Relaxed crystal structures

YbPdSn (Pnma), relaxed in r2SCAN:
{"group": "Pnma", "cell": {"a": 7.196, "b": 4.628, "c": 7.932}, "sites": [["Yb", "4c", 0.0151, 0.25, 0.1979], ["Pd", "4c", 0.2905, 0.25, 0.9069], ["Sn", "4c", 0.1825, 0.25, 0.581]]}

NaPdSn (Pnma), relaxed in r2SCAN:
{"group": "Pnma", "cell": {"a": 7.543, "b": 4.361, "c": 7.935}, "sites": [["Na", "4c", 0.0166, 0.25, 0.1644], ["Pd", "4c", 0.3002, 0.25, 0.8716], ["Sn", "4c", 0.1534, 0.25, 0.5641]]}

Au2Sn (Pnma), relaxed in r2SCAN:
{"group": "Pnma", "cell": {"a": 8.117, "b": 3.8, "c": 8.101}, "sites": [["Au", "4c", -0.0714, 0.25, 0.233], ["Au", "4c", 0.3712, 0.25, 0.9286], ["Sn", "4c", 0.3299, 0.25, 0.5904]]}

Ag2Sn (Pnma), relaxed in r2SCAN:
{"group": "Pnma", "cell": {"a": 5.966, "b": 4.261, "c": 9.348}, "sites": [["Ag", "4c", -0.1177, 0.25, 0.2498], ["Ag", "4c", 0.3727, 0.25, 0.9232], ["Sn", "4c", 0.3632, 0.25, 0.5968]]}

MgAuSn (Pnma), relaxed in PBE:
{"group": "Pnma", "cell": {"a": 7.341, "b": 4.27, "c": 8.493}, "sites": [["Mg", "4c", 0.0481, 0.25, 0.1642], ["Au", "4c", 0.2079, 0.25, 0.8555], ["Sn", "4c", 0.1522, 0.25, 0.5375]]}

Au2Sn (Cmcm), relaxed in r2SCAN:
{"group": "Cmcm", "cell": {"a": 4.978, "b": 6.268, "c": 8.094}, "sites": [["Au", "8f", 0, 0.2063, 0.0755], ["Sn", "4c", 0, 0.6104, 0.25]]}

LiAuSn (Pnma), relaxed in r2SCAN:
{"group": "Pnma", "cell": {"a": 9.522, "b": 4.636, "c": 5.477}, "sites": [["Li", "4c", 0.036, 0.25, 0.1208], ["Au", "4c", 0.4328, 0.25, -0.1257], ["Sn", "4c", 0.2152, 0.25, 0.5713]]}

CuAuSn (Pnma), relaxed in r2SCAN:
{"group": "Pnma", "cell": {"a": 8.39, "b": 4.016, "c": 6.559}, "sites": [["Cu", "4c", 0.1005, 0.25, 0.0036], ["Au", "4c", 0.3794, 0.25, 0.2072], ["Sn", "4c", 0.3696, 0.25, 0.7853]]}

LiAuSn (Pnma), relaxed in r2SCAN:
{"group": "Pnma", "cell": {"a": 8.719, "b": 3.724, "c": 7.086}, "sites": [["Li", "4c", 0.11, 0.25, 0.0044], ["Au", "4c", 0.3693, 0.25, 0.2191], ["Sn", "4c", 0.3853, 0.25, 0.82]]}

Au2Sn (Pnma), relaxed in r2SCAN:
{"group": "Pnma", "cell": {"a": 9, "b": 4.15, "c": 6.866}, "sites": [["Au", "4c", 0.1244, 0.25, 0.0113], ["Au", "4c", 0.4005, 0.25, 0.2021], ["Sn", "4c", 0.3806, 0.25, 0.7961]]}

LiCuSn (P63/mmc), relaxed in PBE:
{"group": "P6_3/mmc", "cell": {"a": 4.532, "c": 5.821}, "sites": [["Li", "2a", 0, 0, 0], ["Cu", "2c", "1/3", "2/3", 0.25], ["Sn", "2d", "1/3", "2/3", 0.75]]}

CuAgSn (Pnma), relaxed in r2SCAN:
{"group": "Pnma", "cell": {"a": 8.451, "b": 4.028, "c": 6.524}, "sites": [["Cu", "4c", 0.1006, 0.25, -0.0041], ["Ag", "4c", 0.394, 0.25, 0.1878], ["Sn", "4c", 0.3547, 0.25, 0.7603]]}

NaPdSn (Pnma), relaxed in r2SCAN:
{"group": "Pnma", "cell": {"a": 8.169, "b": 4.684, "c": 6.822}, "sites": [["Na", "4c", 0.0345, 0.25, 0.1617], ["Pd", "4c", 0.3743, 0.25, 0.9392], ["Sn", "4c", 0.1935, 0.25, 0.6189]]}
